Relaxed structures: P-4m2 CdZnTe2(100) [zincblende (110)] on Pm-3m SrTiO3(110)

3 cells of CdZnTe2(100) on 4 of SrTiO3(110), with [011] along [001]; the film is strained by +1.7% and −0.1% in the plane and −0.3% along its normal. The learned potential PET-MAD placed the film on the substrate, for up to three pairs of terminations. DFT then relaxed up to 6 Å on each side of the interface, with the rest of the substrate held and the rest of the film rigid, and the same atoms of each slab alone.

The strained slab of P-4m2 CdZnTe2(100) [zincblende (110)] alone (15 Cd, 30 Te and 15 Zn atoms), relaxed in r2SCAN+rVV10:
60
Lattice="7.804 0 0 0 11.0365 0 0 0 33.6" pbc="T T F"
Te 2.464 2.478 6.692
Te 5.065 6.157 6.692
Te 7.666 9.836 6.692
Zn 2.058 0.003 7.48
Zn 4.661 3.682 7.481
Zn 7.262 7.362 7.481
Cd 1.148 3.402 9.002
Cd 3.749 7.081 9.001
Cd 6.35 10.76 9.001
Te 6.256 2.551 9.199
Te 1.053 6.229 9.198
Te 3.654 9.908 9.198
Te 2.527 2.424 11.301
Te 5.129 6.104 11.301
Te 7.73 9.782 11.301
Zn 5.008 3.431 11.374
Zn 7.611 7.109 11.373
Zn 2.407 10.788 11.373
Te 6.241 2.556 13.536
Cd 1.126 3.412 13.538
Te 1.039 6.235 13.536
Cd 3.727 7.09 13.538
Te 3.64 9.914 13.536
Cd 6.328 10.769 13.538
Te 2.557 2.406 15.745
Zn 5.037 3.415 15.745
Te 5.159 6.085 15.745
Zn 7.638 7.093 15.745
Te 7.76 9.764 15.745
Zn 2.435 10.772 15.745
Te 6.241 2.556 17.952
Cd 1.126 3.412 17.954
Te 1.039 6.235 17.952
Cd 3.727 7.09 17.954
Te 3.64 9.914 17.952
Cd 6.328 10.769 17.954
Te 2.557 2.406 20.161
Zn 5.037 3.415 20.161
Te 5.159 6.085 20.161
Zn 7.638 7.093 20.161
Te 7.76 9.764 20.161
Zn 2.435 10.772 20.161
Te 6.241 2.556 22.368
Cd 1.126 3.412 22.37
Te 1.039 6.235 22.368
Cd 3.727 7.09 22.37
Te 3.64 9.914 22.368
Cd 6.328 10.769 22.37
Te 2.571 2.399 24.568
Zn 5.062 3.398 24.619
Te 5.173 6.078 24.568
Zn 7.663 7.077 24.619
Te 7.774 9.757 24.568
Zn 2.461 10.756 24.619
Cd 5.953 0.008 26.201
Cd 0.75 3.687 26.201
Cd 3.351 7.365 26.201
Te 6.098 2.666 26.908
Te 0.895 6.345 26.908
Te 3.496 10.024 26.908

The interface (15 Cd, 84 O, 28 Sr, 30 Te, 28 Ti and 15 Zn atoms), relaxed in r2SCAN+rVV10:
200
Lattice="7.804 0 0 0 11.0365 0 0 0 56" pbc="T T F"
O 1.954 4.438 7.576
O 5.856 4.438 7.576
O 1.954 9.956 7.576
O 5.856 9.956 7.576
O 0.002 2.602 8.482
O 3.904 2.602 8.482
O 0.002 8.12 8.482
O 3.904 8.12 8.482
Ti 1.952 3.034 8.605
Ti 5.854 3.034 8.605
Ti 1.952 8.552 8.605
Ti 5.854 8.552 8.605
Sr 0.002 0.075 8.658
Sr 3.904 0.075 8.658
Sr 0.002 5.593 8.658
Sr 3.904 5.593 8.658
O 1.952 1.203 9.895
O 5.854 1.203 9.895
O 1.952 6.721 9.895
O 5.854 6.721 9.895
O 1.951 3.964 10.155
O 5.853 3.964 10.155
O 1.951 9.482 10.155
O 5.853 9.482 10.155
Ti 1.953 0.065 11.382
Ti 5.855 0.065 11.382
Sr 0.001 2.793 11.428
Sr 3.903 2.793 11.428
O 0 5.502 11.39
O 3.902 5.502 11.39
Ti 1.953 5.583 11.382
Ti 5.855 5.583 11.382
Sr 0.001 8.312 11.428
Sr 3.903 8.312 11.428
O 0 11.02 11.39
O 3.902 11.02 11.39
O 1.951 1.38 12.775
O 5.853 1.38 12.775
O 1.951 4.139 12.775
O 5.853 4.139 12.775
O 1.951 6.898 12.775
O 5.853 6.898 12.775
O 1.951 9.657 12.775
O 5.853 9.657 12.775
Sr 0 0 14.155
Sr 3.902 0 14.155
O 0 2.759 14.155
Ti 1.951 2.759 14.155
O 3.902 2.759 14.155
Ti 5.853 2.759 14.155
Sr 0 5.518 14.155
Sr 3.902 5.518 14.155
O 0 8.277 14.155
Ti 1.951 8.277 14.155
O 3.902 8.277 14.155
Ti 5.853 8.277 14.155
O 1.951 1.38 15.534
O 5.853 1.38 15.534
O 1.951 4.139 15.534
O 5.853 4.139 15.534
O 1.951 6.898 15.534
O 5.853 6.898 15.534
O 1.951 9.657 15.534
O 5.853 9.657 15.534
O 0 0 16.914
Ti 1.951 0 16.914
O 3.902 0 16.914
Ti 5.853 0 16.914
Sr 0 2.759 16.914
Sr 3.902 2.759 16.914
O 0 5.518 16.914
Ti 1.951 5.518 16.914
O 3.902 5.518 16.914
Ti 5.853 5.518 16.914
Sr 0 8.277 16.914
Sr 3.902 8.277 16.914
O 1.951 1.38 18.293
O 5.853 1.38 18.293
O 1.951 4.139 18.293
O 5.853 4.139 18.293
O 1.951 6.898 18.293
O 5.853 6.898 18.293
O 1.951 9.657 18.293
O 5.853 9.657 18.293
Sr 0 0 19.673
Sr 3.902 0 19.673
O 0 2.759 19.673
Ti 1.951 2.759 19.673
O 3.902 2.759 19.673
Ti 5.853 2.759 19.673
Sr 0 5.518 19.673
Sr 3.902 5.518 19.673
O 0 8.277 19.673
Ti 1.951 8.277 19.673
O 3.902 8.277 19.673
Ti 5.853 8.277 19.673
O 1.965 4.154 20.983
O 5.838 4.164 20.994
O 1.966 9.656 21.017
O 5.837 9.697 20.977
O 1.973 1.396 21.11
O 5.832 1.41 21.135
O 1.967 6.908 21.107
O 5.842 6.936 21.116
Sr 0.03 2.74 22.395
Sr 3.876 2.774 22.387
O 0 5.477 22.378
Ti 5.856 5.562 22.422
Sr 0.018 8.249 22.379
Sr 3.886 8.28 22.391
Ti 5.865 11.034 22.437
O 7.8 11.006 22.374
Ti 1.934 0.047 22.451
Ti 1.932 5.522 22.463
O 3.908 5.478 22.468
O 3.908 10.975 22.492
O 1.925 3.908 23.606
O 5.915 3.936 23.649
O 5.927 9.39 23.585
O 1.866 9.461 23.697
O 1.911 1.138 23.944
O 5.908 1.107 24.019
O 5.902 6.642 23.956
O 1.889 6.672 23.969
Sr 3.862 0.071 25.138
O 3.912 2.63 25.107
Ti 5.86 2.854 25.068
Sr 3.932 5.517 25.14
O 3.888 8.061 25.082
O 0.036 2.579 25.25
Sr 7.737 5.526 25.226
Ti 1.959 8.421 25.153
Ti 5.822 8.467 25.159
Ti 1.926 3.012 25.252
Sr 0.028 11.023 25.294
O 0.006 8.096 25.39
O 1.938 4.51 26.143
O 5.704 9.887 26.138
O 5.86 4.097 26.359
O 2.143 9.757 26.352
Te 2.592 2.195 28.224
Te 4.881 6.507 28.316
Cd 4.992 3.69 28.385
Cd 2.469 10.413 28.521
Te 7.549 10.111 28.612
Cd 7.402 7.43 28.96
Zn 1.307 3.188 30.349
Te 6.542 2.498 30.45
Te 1.408 5.953 30.44
Zn 3.829 7.117 30.644
Te 4.001 9.747 30.695
Zn 6.428 10.884 30.764
Te 2.439 2.576 32.71
Cd 5.155 3.388 32.733
Cd 7.789 6.998 32.69
Te 5.07 6.203 32.785
Te 7.662 9.854 32.841
Cd 2.494 10.81 32.8
Te 6.562 2.393 34.963
Zn 1.237 3.401 34.963
Te 1.359 6.072 34.963
Zn 3.838 7.08 34.963
Te 3.961 9.751 34.963
Zn 6.44 10.759 34.963
Te 2.442 2.543 37.17
Cd 5.13 3.398 37.172
Te 5.043 6.221 37.17
Cd 7.732 7.077 37.172
Te 7.644 9.9 37.17
Cd 2.529 10.756 37.172
Te 6.562 2.393 39.379
Zn 1.237 3.401 39.379
Te 1.359 6.072 39.379
Zn 3.838 7.08 39.379
Te 3.961 9.751 39.379
Zn 6.44 10.759 39.379
Te 2.442 2.543 41.586
Cd 5.13 3.398 41.588
Te 5.043 6.221 41.586
Cd 7.732 7.077 41.588
Te 7.644 9.9 41.586
Cd 2.529 10.756 41.588
Te 6.562 2.393 43.795
Zn 1.237 3.401 43.794
Te 1.359 6.072 43.795
Zn 3.838 7.08 43.794
Te 3.961 9.751 43.795
Zn 6.44 10.759 43.794
Te 2.493 2.513 45.945
Te 5.095 6.192 45.945
Te 7.696 9.871 45.945
Cd 5.198 3.359 46.1
Cd 7.799 7.038 46.1
Cd 2.597 10.717 46.1
Zn 0.892 3.65 47.654
Zn 3.493 7.329 47.654
Zn 6.094 11.008 47.654
Te 6.495 2.449 48.43
Te 1.292 6.128 48.43
Te 3.894 9.807 48.43

The strained slab of P-4m2 CdZnTe2(100) [zincblende (110)] alone (15 Cd, 30 Te and 15 Zn atoms), relaxed in r2SCAN+rVV10:
60
Lattice="7.804 0 0 0 11.0365 0 0 0 33.6" pbc="T T F"
Te 2.295 2.654 6.694
Te 4.894 6.333 6.696
Te 7.494 10.008 6.696
Cd 4.749 3.677 7.413
Cd 7.349 7.352 7.412
Cd 2.144 11.032 7.414
Te 6.567 2.388 9.045
Zn 1.25 3.39 8.975
Te 1.365 6.066 9.048
Zn 3.851 7.069 8.976
Te 3.967 9.746 9.047
Zn 6.454 10.747 8.976
Te 2.443 2.54 11.221
Te 5.044 6.219 11.22
Te 7.644 9.898 11.221
Cd 5.136 3.393 11.266
Cd 7.737 7.072 11.266
Cd 2.534 10.751 11.266
Te 6.578 2.376 13.439
Zn 1.254 3.384 13.439
Te 1.376 6.055 13.439
Zn 3.855 7.063 13.439
Te 3.977 9.734 13.439
Zn 6.456 10.742 13.439
Te 2.458 2.526 15.646
Cd 5.147 3.381 15.648
Te 5.06 6.205 15.646
Cd 7.748 7.06 15.648
Te 7.661 9.883 15.646
Cd 2.546 10.739 15.648
Te 6.578 2.376 17.855
Zn 1.254 3.384 17.855
Te 1.376 6.055 17.855
Zn 3.855 7.063 17.855
Te 3.977 9.734 17.855
Zn 6.456 10.742 17.855
Te 2.458 2.526 20.062
Cd 5.147 3.381 20.064
Te 5.06 6.205 20.062
Cd 7.748 7.06 20.064
Te 7.661 9.883 20.062
Cd 2.546 10.739 20.064
Te 6.578 2.376 22.271
Zn 1.254 3.384 22.27
Te 1.376 6.055 22.271
Zn 3.855 7.063 22.27
Te 3.977 9.734 22.271
Zn 6.456 10.742 22.27
Te 2.51 2.496 24.421
Te 5.111 6.175 24.421
Te 7.713 9.854 24.421
Cd 5.215 3.342 24.576
Cd 0.012 7.021 24.576
Cd 2.614 10.7 24.576
Zn 0.908 3.633 26.13
Zn 3.51 7.312 26.13
Zn 6.111 10.991 26.13
Te 6.512 2.432 26.906
Te 1.309 6.111 26.906
Te 3.91 9.79 26.906
